Relaxed structures from a DFT study of the reaction Si-N + H2S → Si-SH + H-N of one molecule with one Si-N bond in amorphous Si3N4

They can include metastable forms, forms that only their symmetry keeps from distorting, and reference structures, such as a clean host or a free molecule. Many lattices were held, and may come from another functional. Learned potentials proposed many of the starting structures, and made any amorphous part.

A cell of the film with the gas or its products, at a minimum along the reaction's path (2 H, 64 N, 1 S and 48 Si atoms), relaxed in r2SCAN+rVV10:
115
Lattice="10.3632 -0.0408 -0.1365 -0.0434 10.8633 -0.0032 -0.1375 -0.0039 10.6154" pbc="T T T"
N 7.419 10.584 0.15
Si 5.694 2.219 0.175
N 2.256 7.481 0.301
Si 1.402 8.993 0.326
Si 2.943 3.867 0.417
N 10.055 4.387 0.36
N 7.281 5.568 0.36
N 4.631 6.396 0.365
N 4.715 3.638 0.474
N 1.83 2.449 0.567
N 2.567 10.231 0.721
Si 5.634 5.142 0.948
Si 9.051 7.921 0.859
N 9.166 1.828 0.953
Si 0.216 2.911 1.149
N 10.297 9.082 1.062
Si 8.758 5.108 1.255
Si 2.288 0.942 1.371
Si 3.236 6.63 1.413
N 2.514 5.06 1.684
N 7.579 8.249 1.745
N 6.347 1.772 1.778
Si 7.276 9.946 1.765
N 9.565 6.582 1.877
Si 7.96 2.264 2.205
N 3.622 1.453 2.296
N 8.073 3.967 2.331
N 0.983 0.541 2.378
N 5.628 10.136 2.489
Si 5.221 0.926 2.732
N 5.566 5.244 2.701
Si 0.023 9.984 2.667
N 8.657 10.318 2.838
N 0.625 3.19 2.865
N 3.753 7.401 2.861
Si 1.7 4.568 3.136
Si 4.712 8.891 3.319
Si 6.997 4.645 3.45
Si 7.528 7.627 3.38
Si -0.05 7.162 3.506
Si 0.82 1.67 3.647
N 0.888 8.683 3.598
Si 4.931 6.456 3.766
N 8.115 1.788 3.897
Si 3.459 2.228 3.865
N 3.049 3.93 4.017
N 7.721 6.046 3.977
N 5.931 7.878 3.959
N 0.898 5.811 4.077
Si 8.721 0.284 4.324
N 4.957 1.513 4.3
N 9.006 7.925 4.458
N 3.604 9.522 4.467
N -0.001 0.586 4.703
N 2.145 1.653 4.775
N 6.646 3.726 4.786
Si 2.056 8.75 4.851
Si 7.754 2.598 5.372
Si 3.386 4.353 5.616
N 4.529 5.827 5.552
Si 8.204 6.492 5.584
Si 1.283 0.637 5.827
N 8.209 10.472 5.822
Si 5.205 1.761 5.942
Si 1.029 5.911 5.854
N 2.166 7.309 5.864
Si 8.858 8.894 5.993
Si 5.877 4.571 6.146
N 4.568 3.334 6.187
N 9.742 5.83 6.197
N 1.981 9.938 6.207
Si 3.831 9.949 6.16
N 9.054 3.03 6.441
N 6.802 1.653 6.471
N 7.309 5.355 6.528
N 7.585 7.895 6.483
N 2.048 4.701 6.641
Si 3.66 7.141 6.742
N 4.349 0.581 6.792
N 4.69 8.543 6.751
Si 8.767 4.656 7.062
N 10.082 8.816 7.145
Si 7.616 0.362 7.297
N 0.645 0.862 7.369
Si 6.305 8.386 7.463
Si 9.875 2.05 7.691
Si 1.084 10.041 7.923
N 6.635 10.006 8.092
Si 1.97 3.763 8.217
Si 3.617 1.06 8.29
N 2.969 2.51 8.326
S 5.492 3.981 8.362
H 4.498 4.901 8.398
N 8.737 1.016 8.523
N 3.422 6.983 8.458
N 0.284 3.476 8.55
Si 10.035 7.896 8.637
N 2.7 10.49 8.614
N 8.544 5.083 8.709
N 6.195 7.15 8.728
N 0.502 6.396 8.891
H 6.279 4.609 9.243
Si 10.121 4.826 9.325
Si 7.568 6.329 9.432
N 0.727 9.141 9.364
Si 2.096 6.452 9.454
N 2.316 4.756 9.633
Si 4.729 7.387 9.597
Si 6 10.268 9.673
N 8.717 7.596 9.796
N 4.722 0.74 9.868
N 6.895 2.404 9.868
N 4.798 9.061 10.025
Si 3.527 10.205 10.051
Si 8.084 1.289 10.153

A cell of the film with the gas or its products, at a minimum along the reaction's path (2 H, 64 N, 1 S and 48 Si atoms), relaxed in r2SCAN+rVV10:
115
Lattice="10.3632 -0.0408 -0.1365 -0.0434 10.8633 -0.0032 -0.1375 -0.0039 10.6154" pbc="T T T"
Si 5.72 2.244 0.172
N 7.435 10.586 0.151
N 2.269 7.482 0.316
Si 1.404 8.985 0.331
Si 2.962 3.878 0.444
N 10.077 4.393 0.373
N 7.303 5.548 0.381
N 4.652 6.41 0.372
N 4.719 3.634 0.498
N 1.848 2.452 0.569
N 2.563 10.231 0.736
Si 9.045 7.895 0.832
Si 5.658 5.141 0.937
N 9.171 1.842 0.951
N 10.288 9.076 1.048
Si 0.23 2.915 1.156
Si 8.769 5.111 1.271
Si 2.296 0.945 1.386
Si 3.262 6.638 1.423
N 2.53 5.069 1.693
N 7.589 8.251 1.741
N 6.364 1.784 1.774
Si 7.294 9.946 1.764
N 9.58 6.585 1.882
Si 7.974 2.276 2.215
N 3.634 1.451 2.306
N 0.983 0.545 2.384
N 8.095 3.972 2.362
N 5.646 10.144 2.487
Si 5.241 0.934 2.732
N 5.581 5.245 2.707
Si 0.025 9.978 2.651
N 8.671 10.324 2.844
N 0.649 3.192 2.869
N 3.769 7.407 2.872
Si 1.719 4.573 3.145
Si 4.731 8.896 3.316
Si 7.544 7.631 3.375
Si 7.004 4.648 3.478
Si -0.035 7.166 3.504
N 0.904 8.689 3.588
Si 0.834 1.674 3.655
Si 4.954 6.46 3.775
N 8.12 1.796 3.906
Si 3.481 2.234 3.873
N 3.069 3.935 4.026
N 7.741 6.056 3.976
N 5.949 7.888 3.96
N 0.92 5.817 4.082
Si 8.734 0.296 4.33
N 4.981 1.517 4.304
N 9.027 7.935 4.458
N 3.616 9.536 4.455
N 0.01 0.609 4.722
N 2.167 1.653 4.776
N 6.654 3.749 4.834
Si 2.071 8.752 4.843
Si 7.773 2.618 5.383
Si 3.433 4.367 5.617
N 4.545 5.847 5.571
Si 8.233 6.513 5.577
Si 1.306 0.639 5.826
N 8.232 10.491 5.832
Si 5.235 1.791 5.942
Si 1.056 5.921 5.855
N 2.188 7.316 5.865
Si 8.873 8.91 5.993
Si 3.85 9.961 6.138
N 4.582 3.337 6.215
N 9.777 5.85 6.201
N 2 9.939 6.21
Si 5.89 4.591 6.259
N 9.097 3.038 6.441
N 6.826 1.671 6.484
N 7.357 5.382 6.518
N 7.596 7.919 6.472
N 2.077 4.694 6.647
Si 3.685 7.166 6.746
N 4.709 8.574 6.749
N 4.346 0.606 6.784
Si 8.794 4.669 7.045
N 10.092 8.826 7.152
Si 7.638 0.385 7.304
N 0.723 0.9 7.386
Si 6.332 8.42 7.469
Si 9.905 2.057 7.691
Si 1.088 10.03 7.926
N 6.64 10.045 8.091
Si 1.983 3.817 8.223
Si 3.667 1.016 8.303
N 3.141 2.593 8.41
H 4.514 5.167 8.372
N 8.779 1.019 8.523
H 4.042 3.143 8.496
S 5.623 4.409 8.494
N 3.428 7.032 8.465
N 0.35 3.442 8.586
Si 10.031 7.872 8.642
N 2.684 10.526 8.643
N 8.579 5.017 8.701
N 6.225 7.239 8.747
N 0.53 6.378 8.889
Si 10.139 4.817 9.337
Si 7.507 6.211 9.394
N 0.746 9.116 9.361
Si 2.118 6.47 9.462
N 2.368 4.768 9.637
Si 4.752 7.41 9.606
Si 6.014 10.28 9.677
N 6.888 2.376 9.821
N 8.717 7.518 9.781
N 4.721 0.75 9.861
N 4.801 9.083 10.042
Si 8.094 1.296 10.148
Si 3.529 10.21 10.077

A cell of the film after the reaction (2 H, 64 N, 1 S and 48 Si atoms), relaxed in r2SCAN+rVV10:
115
Lattice="10.3632 -0.0408 -0.1365 -0.0434 10.8633 -0.0032 -0.1375 -0.0039 10.6154" pbc="T T T"
Si 5.682 2.223 0.156
N 7.417 10.569 0.165
N 2.24 7.477 0.32
Si 1.394 8.989 0.35
Si 2.928 3.864 0.422
N 10.039 4.384 0.376
N 7.28 5.545 0.412
N 4.63 6.397 0.385
N 4.692 3.626 0.472
N 1.811 2.442 0.572
N 2.561 10.222 0.743
Si 5.621 5.118 0.941
Si 9.052 7.908 0.887
N 9.137 1.836 0.96
N 10.291 9.074 1.089
Si 0.199 2.903 1.162
Si 8.75 5.095 1.299
Si 2.278 0.938 1.383
Si 3.232 6.627 1.422
N 2.504 5.057 1.688
N 6.333 1.776 1.772
N 7.578 8.241 1.765
Si 7.271 9.937 1.777
N 9.565 6.573 1.906
Si 7.94 2.262 2.221
N 3.612 1.445 2.307
N 0.969 0.541 2.389
N 8.068 3.958 2.386
N 5.621 10.122 2.494
Si 5.215 0.916 2.724
N 5.554 5.217 2.718
Si 0.014 9.984 2.685
N 0.611 3.187 2.875
N 3.739 7.394 2.874
N 8.649 10.312 2.86
Si 1.694 4.56 3.135
Si 4.703 8.878 3.328
Si 7.51 7.617 3.388
Si 6.975 4.635 3.498
Si -0.036 7.16 3.514
N 0.882 8.685 3.619
Si 0.818 1.67 3.659
Si 4.907 6.433 3.78
N 8.076 1.782 3.917
Si 3.469 2.221 3.879
N 3.033 3.916 4.013
N 7.716 6.04 3.994
N 5.918 7.859 3.969
N 0.904 5.808 4.086
Si 8.709 0.287 4.341
N 4.972 1.494 4.297
N 9.008 7.915 4.484
N 3.601 9.509 4.485
N -0.013 0.601 4.722
N 2.149 1.637 4.779
N 6.67 3.781 4.899
Si 2.053 8.74 4.87
Si 7.728 2.584 5.398
N 4.5 5.815 5.541
Si 3.375 4.333 5.611
Si 8.256 6.529 5.55
Si 1.285 0.63 5.835
N 8.208 10.475 5.843
Si 5.192 1.733 5.946
Si 1.044 5.903 5.857
N 2.162 7.3 5.882
Si 8.86 8.908 6.021
N 4.517 3.271 6.156
N 9.741 5.8 6.184
N 1.973 9.927 6.224
Si 3.826 9.928 6.176
Si 5.776 4.523 6.275
N 6.786 1.636 6.486
N 9.04 3.011 6.451
N 7.594 7.89 6.503
N 2.041 4.683 6.643
N 7.29 5.4 6.566
N 4.33 0.565 6.808
Si 3.666 7.114 6.761
N 4.699 8.528 6.763
Si 8.837 4.618 7.093
N 10.076 8.819 7.172
Si 7.613 0.374 7.32
N 0.668 0.875 7.385
H 7.056 5.99 7.359
Si 6.313 8.421 7.484
Si 9.877 2.04 7.706
Si 1.079 10.039 7.946
N 6.629 10.027 8.108
Si 1.984 3.777 8.224
Si 3.62 1.05 8.315
N 3.04 2.548 8.399
H 4.468 3.546 8.45
S 5.43 4.531 8.385
N 8.752 1.007 8.538
N 0.279 3.494 8.53
N 3.396 7.031 8.475
N 2.68 10.499 8.639
N 8.558 5.096 8.711
Si 10.022 7.899 8.669
N 6.242 7.206 8.76
N 0.502 6.408 8.886
Si 10.143 4.841 9.35
N 0.708 9.152 9.392
Si 7.554 6.286 9.506
Si 2.094 6.468 9.461
Si 4.729 7.364 9.595
N 2.269 4.764 9.652
Si 5.99 10.267 9.694
N 6.854 2.363 9.813
N 8.724 7.56 9.838
N 4.704 0.724 9.884
N 4.792 9.048 10.029
Si 3.518 10.186 10.069
Si 8.057 1.29 10.157

A cell of the film after the reaction (2 H, 64 N, 1 S and 48 Si atoms), relaxed in r2SCAN+rVV10:
115
Lattice="10.3632 -0.0408 -0.1365 -0.0434 10.8633 -0.0032 -0.1375 -0.0039 10.6154" pbc="T T T"
H 10.007 10.777 -0.058
Si 5.65 2.224 0.176
N 7.383 10.549 0.193
N 10.072 4.26 0.374
N 7.314 5.493 0.39
N 4.646 6.379 0.419
N 2.244 7.38 0.351
Si 1.421 8.879 0.387
N 4.785 3.697 0.464
Si 3.084 4.003 0.501
N 2.111 2.537 0.601
Si 9.026 7.825 0.901
N 2.657 10.037 0.852
N 8.952 1.832 1.046
Si 5.689 5.14 0.96
Si 0.165 2.692 1.063
N 10.294 8.979 1.107
Si 8.79 5.008 1.279
Si 2.263 0.79 1.383
Si 3.271 6.63 1.478
N 6.251 1.808 1.813
N 2.577 5.066 1.792
N 7.565 8.185 1.796
Si 7.267 9.893 1.805
N 9.55 6.491 1.928
Si 7.851 2.258 2.28
N 3.562 1.335 2.386
N 8.093 3.949 2.417
N 1.013 0.412 2.48
N 5.644 10.142 2.565
N 5.579 5.254 2.714
Si 0.013 9.879 2.724
Si 5.19 0.926 2.804
N 0.706 3.052 2.789
N 3.768 7.419 2.906
N 8.653 10.231 2.876
Si 1.713 4.473 3.177
Si 4.715 8.902 3.375
Si 6.99 4.638 3.468
Si 7.528 7.603 3.457
Si -0.06 7.067 3.559
N 0.886 8.585 3.643
Si 0.802 1.584 3.68
Si 4.951 6.465 3.785
N 8.036 1.701 3.932
Si 3.39 2.135 3.92
N 5.933 7.889 4.019
N 3.05 3.841 4.116
N 0.87 5.696 4.13
N 7.642 6.02 4.101
Si 8.678 0.21 4.352
N 4.91 1.536 4.392
N 9.012 7.855 4.515
N 3.589 9.499 4.524
N -0.058 0.543 4.746
N 6.628 3.666 4.762
N 2.092 1.597 4.855
Si 2.054 8.684 4.892
Si 7.719 2.523 5.4
N 4.543 5.799 5.526
Si 3.419 4.319 5.7
Si 8.159 6.404 5.697
N 8.167 10.383 5.848
Si 1.228 0.554 5.864
Si 1 5.825 5.903
N 2.147 7.233 5.898
Si 5.174 1.779 6.045
Si 5.87 4.568 6.016
Si 8.844 8.821 6.041
N 9.697 5.723 6.248
Si 3.805 9.925 6.217
N 1.957 9.866 6.254
N 6.771 1.584 6.481
N 9.038 2.938 6.453
N 4.661 3.413 6.455
N 7.574 7.812 6.554
N 2.067 4.656 6.699
N 7.234 5.227 6.663
N 4.292 0.58 6.85
Si 3.633 7.108 6.794
N 4.67 8.504 6.793
Si 8.743 4.527 7.125
N 10.058 8.748 7.205
Si 7.563 0.301 7.309
N 0.615 0.769 7.4
Si 6.28 8.316 7.515
Si 9.855 1.964 7.735
Si 1.079 9.958 7.972
N 6.603 9.941 8.125
Si 1.999 3.741 8.265
Si 3.606 0.99 8.383
N 8.63 0.993 8.514
N 2.939 2.442 8.504
N 0.296 3.436 8.532
N 3.404 6.944 8.497
N 6.175 7.036 8.748
Si 10.018 7.813 8.685
N 2.699 10.401 8.673
N 8.543 4.986 8.754
N 0.49 6.32 8.919
Si 10.124 4.748 9.353
N 0.757 9.019 9.409
Si 7.552 6.213 9.454
Si 2.081 6.409 9.487
Si 4.726 7.312 9.62
N 2.33 4.734 9.684
Si 5.981 10.218 9.709
N 6.769 2.367 9.772
N 8.697 7.508 9.832
N 4.678 0.668 9.935
N 4.816 8.982 10.043
Si 3.529 10.093 10.115
Si 7.963 1.3 10.167
H 2.05 2.316 10.186
S 0.429 0.882 10.297

A cell of the film after the reaction (2 H, 64 N, 1 S and 48 Si atoms), relaxed in r2SCAN+rVV10:
115
Lattice="10.3632 -0.0408 -0.1365 -0.0434 10.8633 -0.0032 -0.1375 -0.0039 10.6154" pbc="T T T"
Si 5.756 2.218 0.156
N 7.432 10.512 0.213
N 4.779 3.644 0.417
N 10.048 4.247 0.402
N 7.291 5.483 0.409
N 4.628 6.37 0.426
N 2.244 7.407 0.358
Si 1.416 8.918 0.374
Si 3.006 3.85 0.51
N 2.004 2.47 0.765
N 2.598 10.142 0.807
Si 9.039 7.827 0.916
Si 5.648 5.109 0.953
N 10.307 8.976 1.112
Si 0.218 2.73 1.168
N 9.018 1.816 1.266
Si 8.771 5.004 1.3
Si 2.309 0.875 1.461
Si 3.246 6.601 1.48
N 6.282 1.806 1.825
N 2.569 5.033 1.793
N 7.573 8.177 1.816
Si 7.29 9.88 1.831
N 9.545 6.489 1.945
N 3.622 1.341 2.424
Si 7.847 2.28 2.366
N 8.067 3.968 2.449
N 1.035 0.44 2.524
N 5.666 10.141 2.585
N 5.543 5.244 2.715
Si 0.037 9.894 2.707
Si 5.233 0.932 2.833
N 0.645 3.12 2.924
N 3.748 7.418 2.905
N 8.684 10.233 2.882
Si 1.719 4.486 3.21
Si 4.713 8.899 3.374
Si 6.95 4.649 3.477
Si 7.518 7.593 3.467
Si -0.057 7.076 3.568
Si 0.791 1.622 3.725
N 0.879 8.603 3.659
Si 4.924 6.462 3.786
Si 3.415 2.15 3.941
N 7.982 1.688 3.987
N 5.919 7.879 4.021
N 3.064 3.852 4.143
N 7.609 6.019 4.121
N 0.884 5.728 4.152
Si 8.68 0.213 4.346
N 4.932 1.545 4.419
N 9.006 7.841 4.519
N 3.591 9.497 4.529
N 10.285 0.565 4.674
N 6.597 3.683 4.776
N 2.117 1.594 4.87
Si 2.057 8.679 4.895
Si 7.673 2.542 5.415
N 4.524 5.809 5.549
Si 3.4 4.324 5.733
Si 8.145 6.391 5.706
N 8.078 10.325 5.77
Si 1.254 0.561 5.872
Si 0.992 5.836 5.923
N 2.133 7.247 5.927
Si 5.85 4.587 6.033
Si 8.818 8.798 6.024
Si 5.142 1.799 6.067
Si 3.819 9.915 6.217
N 9.686 5.728 6.262
N 1.966 9.863 6.265
N 8.998 2.969 6.442
N 6.738 1.619 6.52
N 4.653 3.429 6.476
N 7.563 7.792 6.566
N 2.046 4.665 6.725
N 7.22 5.224 6.687
Si 3.619 7.097 6.816
N 4.658 8.491 6.81
N 4.307 0.562 6.858
Si 7.443 0.237 7.177
Si 8.734 4.551 7.158
N 10.023 8.779 7.209
N 0.649 0.787 7.414
Si 6.266 8.283 7.529
Si 9.857 2.004 7.613
Si 1.119 9.928 7.953
N 6.594 9.912 8.119
N 8.642 0.845 8.308
Si 1.981 3.718 8.296
Si 3.619 1.011 8.384
N 2.978 2.465 8.428
H 9.198 -0.001 8.475
N 0.262 3.42 8.515
N 3.398 6.926 8.52
Si 10.01 7.808 8.689
N 2.698 10.434 8.688
N 8.545 4.992 8.783
N 6.164 7.035 8.776
N 0.484 6.318 8.932
H 0.822 1.11 9.367
Si 10.134 4.732 9.384
N 0.76 9.021 9.389
Si 7.545 6.213 9.484
Si 2.075 6.389 9.516
Si 4.712 7.324 9.649
N 2.256 4.698 9.729
Si 6.011 10.232 9.719
N 6.972 2.28 9.839
N 8.692 7.513 9.847
N 4.738 0.69 9.912
N 4.817 9.005 10.068
Si 3.544 10.143 10.125
Si 8.159 1.221 10.348
S 0.044 0.862 10.438

A cell of the film with the gas or its products, at a minimum along the reaction's path (2 H, 64 N, 1 S and 48 Si atoms), relaxed in r2SCAN+rVV10:
115
Lattice="10.575 -0.0639 0.2611 -0.0641 10.5987 0.2634 0.2628 0.2641 11.0132" pbc="T T T"
Si 6.704 3.367 0.344
N 5.789 4.85 0.322
N 2.027 1.33 0.45
Si 6.754 6.377 0.385
Si 9.274 5.016 0.467
N 1.376 6.883 0.712
Si 4.154 4.88 0.946
N 8.297 3.722 0.985
Si 2.802 7.727 1.201
Si 5.87 0.794 1.42
N 6.415 2.367 1.75
N 4.029 6.489 1.713
N 7.338 10.503 1.752
Si 2.799 2.024 1.878
N 10.247 10.409 1.881
N 4.254 0.669 1.963
N 3.453 3.665 1.982
N 9.549 5.729 2.01
N 6.883 6.529 2.095
N 4.98 8.788 2.066
Si 0.431 6.59 2.171
N 2.311 9.066 2.276
Si 8.786 0.058 2.476
Si 7.919 2.903 2.484
Si 5.364 7.182 2.626
Si 0.724 9.591 2.72
N 1.206 2.835 2.783
Si 3.8 9.72 2.895
Si 8.114 5.704 2.996
N 8.983 1.688 3.125
Si 2.267 4.177 3.137
N 10.534 8.003 3.155
N 1.49 5.756 3.255
N 7.583 4.139 3.662
N 0.581 0.15 3.833
S 3.124 1.311 3.935
Si 10.619 1.829 3.872
N 8.351 9.488 3.964
H 4.286 1.993 4.136
N 5.405 7.085 4.328
Si 9.329 8.104 4.326
N 8.377 6.683 4.358
N 3.867 9.265 4.548
N 3.048 4.513 4.707
H 2.413 1.978 4.874
Si 1.901 5.782 4.961
Si 6.803 3.877 5.211
Si 6.917 6.877 5.228
N 6.241 0.218 5.347
Si 4.135 7.738 5.328
N 5.269 2.983 5.483
Si 7.615 9.881 5.484
N 10.454 2.335 5.571
N 0.65 5.019 5.813
N 10.178 8.48 5.794
N 2.693 7.001 5.898
Si 4.667 9.964 5.873
N 8.974 0.158 5.962
N 6.482 5.388 5.953
Si 10.585 10.185 5.962
Si 3.788 3.749 6.061
N 7.323 8.274 6.172
N 7.753 2.885 6.263
N 4.043 0.667 6.382
Si 5.567 1.502 6.362
Si 9.037 1.8 6.364
Si 0.823 3.402 6.361
N 2.417 2.728 6.607
N 1.069 0.227 6.84
N 4.766 8.483 6.769
Si 2.618 1.071 7.199
Si 9.717 7.792 7.302
N 4.323 4.592 7.544
Si 10.409 5.456 7.495
N 8.865 6.27 7.52
Si 5.888 5.308 7.558
N 0.51 7.024 7.554
Si 2.146 7.32 7.591
Si 6.282 8.347 7.607
N 6.005 1.824 7.977
Si 7.4 2.827 8.038
N 8.791 1.555 8.108
N 10.546 3.828 8.142
N 6.304 6.79 8.388
N 2.164 8.839 8.369
N 9.657 9.12 8.382
N 6.818 9.685 8.403
N 7.093 4.445 8.459
Si 0.66 9.74 8.484
Si 8.348 10.218 8.596
N 2.445 6.136 8.746
Si 7.82 5.968 8.818
N 3.217 0.77 8.863
Si 3.343 4.709 8.983
N 2.304 3.324 9.246
Si 0.639 3.573 9.457
Si 5.805 1.612 9.653
Si 2.706 9.772 9.7
Si 8.933 1.626 9.859
Si 3.178 2.079 10.033
N 7.395 2.457 10.061
N 1.045 10.206 10.116
N 8.679 10.542 10.294
N 10.446 2.109 10.443
N 4.72 2.609 10.41
N 0.441 5.015 10.418
Si 1.89 6.025 10.43
N 8.409 6.196 10.447
N 3.422 5.241 10.634
N 3.686 8.881 10.796
Si 0.761 0.866 11.005
N 6.698 8.348 10.987
N 5.913 10.802 11.001
Si 5.241 9.202 11.341
Si 7.498 9.911 11.269

A cell of the film with the gas or its products, at a minimum along the reaction's path (2 H, 64 N, 1 S and 48 Si atoms), relaxed in r2SCAN+rVV10:
115
Lattice="10.575 -0.0639 0.2611 -0.0641 10.5987 0.2634 0.2628 0.2641 11.0132" pbc="T T T"
N 5.806 4.824 0.345
N 2.061 1.33 0.389
Si 6.784 3.389 0.402
Si 6.768 6.363 0.403
Si 5.004 8.935 0.358
Si 9.31 5.035 0.49
N 1.393 6.922 0.699
Si 4.157 4.92 0.933
N 8.357 3.726 1.032
Si 2.81 7.768 1.207
Si 3.443 1.987 1.289
Si 6.046 0.725 1.449
N 4.055 6.522 1.684
N 7.444 10.43 1.737
N 6.475 2.337 1.765
N 4.417 0.653 1.941
N 3.467 3.639 1.907
N 10.279 10.429 1.906
N 9.564 5.778 2.016
N 6.89 6.521 2.111
N 4.993 8.805 2.097
Si 0.466 6.612 2.183
N 2.33 9.123 2.277
Si 8.836 0.043 2.521
Si 7.954 2.903 2.533
Si 5.376 7.192 2.637
Si 0.744 9.63 2.764
N 0.892 3.099 2.944
Si 3.803 9.762 2.932
Si 8.136 5.712 3.014
Si 2.221 4.089 3.089
N 8.93 1.656 3.191
N 1.577 5.794 3.203
N 10.564 8.025 3.183
S 2.967 1.34 3.7
N 7.59 4.144 3.685
N 0.514 0.171 3.872
Si 10.551 1.901 3.925
N 8.353 9.491 4.007
H 4.161 1.853 4.061
N 5.412 7.089 4.338
Si 9.345 8.108 4.345
N 8.387 6.691 4.375
N 3.878 9.275 4.564
N 3.067 4.494 4.654
H 2.313 1.819 4.775
Si 1.925 5.759 4.907
Si 6.765 3.866 5.214
Si 6.921 6.872 5.239
Si 4.138 7.741 5.333
N 6.241 0.218 5.389
N 5.243 2.975 5.485
Si 7.599 9.866 5.517
N 10.383 2.294 5.658
N 0.657 5.01 5.777
N 10.163 8.49 5.819
N 2.697 6.988 5.877
Si 4.665 9.972 5.888
Si 3.759 3.727 6.013
N 6.486 5.382 5.96
Si 10.554 10.194 5.992
N 8.923 0.116 6.095
N 7.308 8.264 6.196
N 7.653 2.827 6.283
Si 0.795 3.396 6.341
N 4.027 0.679 6.35
Si 5.55 1.517 6.39
Si 8.975 1.791 6.417
N 2.386 2.71 6.558
N 4.751 8.485 6.787
N 1.042 0.209 6.854
Si 2.585 1.058 7.129
Si 9.71 7.783 7.314
N 4.304 4.595 7.518
Si 10.41 5.455 7.458
N 8.86 6.26 7.525
N 0.511 7.015 7.524
Si 5.871 5.313 7.555
Si 2.14 7.335 7.554
Si 6.266 8.348 7.627
N 8.732 1.612 8.148
N 5.901 1.866 8.067
Si 7.339 2.828 8.069
N 10.541 3.847 8.133
N 6.297 6.787 8.4
N 2.152 8.836 8.371
N 9.65 9.085 8.421
N 6.807 9.686 8.429
N 7.064 4.446 8.474
Si 0.646 9.727 8.507
Si 8.351 10.223 8.544
N 2.441 6.184 8.739
N 3.193 0.763 8.791
Si 7.816 5.96 8.823
Si 3.322 4.766 8.933
N 2.302 3.364 9.186
Si 0.629 3.602 9.443
Si 5.794 1.602 9.749
Si 2.706 9.769 9.689
Si 8.928 1.632 9.877
Si 3.071 2.046 9.903
N 7.362 2.467 10.118
N 1.054 10.211 10.129
N 8.704 10.546 10.261
N 10.456 2.121 10.437
N 0.466 5.035 10.421
Si 1.908 6.059 10.425
N 8.413 6.171 10.458
N 4.584 2.446 10.627
N 3.452 5.26 10.594
N 3.71 8.922 10.801
Si 0.782 0.876 11.027
N 6.714 8.329 11.001
N 5.979 10.782 11.024
Si 7.553 9.866 11.231

A cell of the film after the reaction (2 H, 64 N, 1 S and 48 Si atoms), relaxed in r2SCAN+rVV10:
115
Lattice="10.575 -0.0639 0.2611 -0.0641 10.5987 0.2634 0.2628 0.2641 11.0132" pbc="T T T"
Si 0.547 0.578 0.029
N 2.083 1.288 0.44
Si 6.787 3.36 0.408
N 5.824 4.804 0.356
Si 6.784 6.336 0.421
Si 5.028 8.907 0.362
Si 9.318 5.013 0.502
N 1.41 6.895 0.718
Si 4.172 4.895 0.941
N 8.362 3.707 1.053
Si 2.834 7.737 1.212
Si 6.053 0.699 1.453
Si 3.394 1.909 1.491
N 4.073 6.493 1.701
N 6.486 2.311 1.771
N 7.458 10.411 1.753
N 3.497 3.628 1.919
N 10.296 10.394 1.916
N 4.461 0.603 2.004
N 9.602 5.715 2.053
N 6.911 6.488 2.131
N 5.02 8.765 2.1
Si 0.508 6.572 2.212
N 2.355 9.09 2.286
H 0.103 3.769 2.443
Si 8.852 0.012 2.529
Si 7.941 2.874 2.549
Si 5.393 7.161 2.652
Si 0.766 9.593 2.766
N 0.78 3.154 2.905
Si 3.841 9.72 2.926
Si 8.152 5.683 3.037
N 8.95 1.636 3.199
Si 2.342 3.967 3.201
N 1.598 5.718 3.225
N 10.59 7.987 3.201
S 2.804 1.64 3.745
N 7.612 4.116 3.71
N 0.504 0.133 3.871
Si 10.548 1.809 3.981
H 4.08 1.972 4.024
N 8.366 9.46 4.013
N 8.399 6.67 4.391
N 5.417 7.104 4.356
Si 9.363 8.083 4.357
N 3.86 9.312 4.572
N 3.113 4.513 4.719
Si 1.944 5.754 4.926
Si 6.801 3.856 5.253
Si 6.93 6.868 5.255
Si 4.136 7.762 5.341
N 6.273 0.215 5.399
N 5.286 2.972 5.525
Si 7.625 9.857 5.527
N 10.429 2.278 5.671
N 0.684 4.99 5.801
N 10.183 8.467 5.829
N 2.701 7.001 5.888
Si 4.687 9.986 5.886
N 6.501 5.379 5.977
Si 10.579 10.166 6.012
N 8.959 0.116 6.073
Si 3.792 3.705 6.065
N 7.335 8.254 6.212
N 7.717 2.841 6.319
N 4.054 0.682 6.361
Si 5.575 1.505 6.409
Si 9.014 1.776 6.442
Si 0.843 3.378 6.373
N 2.423 2.712 6.611
N 4.775 8.497 6.782
N 1.072 0.192 6.863
Si 2.612 1.057 7.138
Si 9.72 7.766 7.325
Si 10.431 5.434 7.481
N 8.877 6.239 7.541
N 0.521 7.002 7.543
N 4.332 4.582 7.553
Si 5.893 5.303 7.577
Si 2.151 7.314 7.573
Si 6.284 8.342 7.635
N 5.943 1.844 8.078
Si 7.373 2.813 8.1
N 8.769 1.569 8.168
N 10.571 3.823 8.158
N 6.315 6.781 8.413
N 2.178 8.814 8.386
N 9.673 9.078 8.422
N 6.832 9.67 8.445
N 7.084 4.434 8.498
Si 0.675 9.71 8.515
Si 8.372 10.204 8.585
N 2.435 6.141 8.743
N 3.219 0.753 8.817
Si 7.834 5.949 8.84
Si 3.34 4.737 8.96
N 2.332 3.335 9.247
Si 0.66 3.571 9.471
Si 2.736 9.756 9.698
Si 5.81 1.578 9.76
Si 8.958 1.604 9.901
Si 3.125 2.026 9.973
N 7.397 2.445 10.124
N 1.079 10.185 10.14
N 8.733 10.517 10.292
Si 1.922 6.037 10.438
N 10.482 2.095 10.468
N 0.482 5.003 10.454
N 8.435 6.156 10.477
N 3.475 5.266 10.604
N 4.636 2.421 10.663
N 3.733 8.894 10.809
N 6.74 8.3 11.014
N 6.005 10.751 11.031
Si 7.574 9.84 11.254
